Relaxed structures: NaFeP

In NaFeP at 1.5 GPa, every Na atom was replaced by Li, K or Ag. Each began in the structure of NaFeP, and the atoms and the lattice relaxed at 1.5 GPa within its symmetry.

NaFeP (P4/nmm), at 1.5 GPa, relaxed in PBEsol (VASP):
{"group": "P4/nmm", "origin": 2, "cell": {"a": 3.744, "c": 6.551}, "sites": [["Fe", "2a", 0.25, 0.75, 0], ["Na", "2c", 0.25, 0.25, 0.6454], ["P", "2c", 0.25, 0.25, 0.1739]]}

NaFeP (P4/nmm), at 1.5 GPa, relaxed in OFR2 (VASP):
{"group": "P4/nmm", "origin": 2, "cell": {"a": 3.736, "c": 6.492}, "sites": [["Fe", "2a", 0.25, 0.75, 0], ["Na", "2c", 0.25, 0.25, 0.6429], ["P", "2c", 0.25, 0.25, 0.1774]]}

LiFeP (P4/nmm), at 1.5 GPa, relaxed in r2SCAN (VASP):
{"group": "P4/nmm", "origin": 2, "cell": {"a": 3.656, "c": 5.784}, "sites": [["Fe", "2a", 0.25, 0.75, 0], ["Li", "2c", 0.25, 0.25, 0.6525], ["P", "2c", 0.25, 0.25, 0.2065]]}

LiFeP (P4/nmm), at 1.5 GPa, relaxed in PBEsol (VASP):
{"group": "P4/nmm", "origin": 2, "cell": {"a": 3.632, "c": 5.773}, "sites": [["Fe", "2a", 0.25, 0.75, 0], ["Li", "2c", 0.25, 0.25, 0.654], ["P", "2c", 0.25, 0.25, 0.2104]]}

KFeP (P4/nmm), at 1.5 GPa, relaxed in r2SCAN (VASP):
{"group": "P4/nmm", "origin": 2, "cell": {"a": 3.756, "c": 9.74}, "sites": [["Fe", "2a", 0.25, 0.75, 0], ["K", "2c", 0.25, 0.25, 0.7004], ["P", "2c", 0.25, 0.25, 0.1131]]}

KFeP (P4/nmm), at 1.5 GPa, relaxed in PBEsol (VASP):
{"group": "P4/nmm", "origin": 2, "cell": {"a": 3.744, "c": 9.383}, "sites": [["Fe", "2a", 0.25, 0.75, 0], ["K", "2c", 0.25, 0.25, 0.6943], ["P", "2c", 0.25, 0.25, 0.1182]]}

KFeP (P4/nmm), at 1.5 GPa, relaxed in OFR2 (VASP):
{"group": "P4/nmm", "origin": 2, "cell": {"a": 3.736, "c": 9.554}, "sites": [["Fe", "2a", 0.25, 0.75, 0], ["K", "2c", 0.25, 0.25, 0.6968], ["P", "2c", 0.25, 0.25, 0.1172]]}

KFeP (P4/nmm), at 1.5 GPa, relaxed in HSE06 (VASP):
{"group": "P4/nmm", "origin": 2, "cell": {"a": 3.8, "c": 9.555}, "sites": [["Fe", "2a", 0.25, 0.75, 0], ["K", "2c", 0.25, 0.25, 0.7022], ["P", "2c", 0.25, 0.25, 0.1039]]}

AgFeP (P4/nmm), at 1.5 GPa, relaxed in r2SCAN (VASP):
{"group": "P4/nmm", "origin": 2, "cell": {"a": 3.73, "c": 5.891}, "sites": [["Ag", "2c", 0.25, 0.25, 0.6221], ["Fe", "2a", 0.25, 0.75, 0], ["P", "2c", 0.25, 0.25, 0.1958]]}

AgFeP (P4/nmm), at 1.5 GPa, relaxed in PBEsol (VASP):
{"group": "P4/nmm", "origin": 2, "cell": {"a": 3.702, "c": 5.814}, "sites": [["Ag", "2c", 0.25, 0.25, 0.6276], ["Fe", "2a", 0.25, 0.75, 0], ["P", "2c", 0.25, 0.25, 0.2019]]}

AgFeP (P4/nmm), at 1.5 GPa, relaxed in OFR2 (VASP):
{"group": "P4/nmm", "origin": 2, "cell": {"a": 3.715, "c": 5.856}, "sites": [["Ag", "2c", 0.25, 0.25, 0.6247], ["Fe", "2a", 0.25, 0.75, 0], ["P", "2c", 0.25, 0.25, 0.1991]]}

AgFeP (P4/nmm), at 1.5 GPa, relaxed in HSE06 (VASP):
{"group": "P4/nmm", "origin": 2, "cell": {"a": 3.724, "c": 5.833}, "sites": [["Ag", "2c", 0.25, 0.25, 0.6243], ["Fe", "2a", 0.25, 0.75, 0], ["P", "2c", 0.25, 0.25, 0.1908]]}
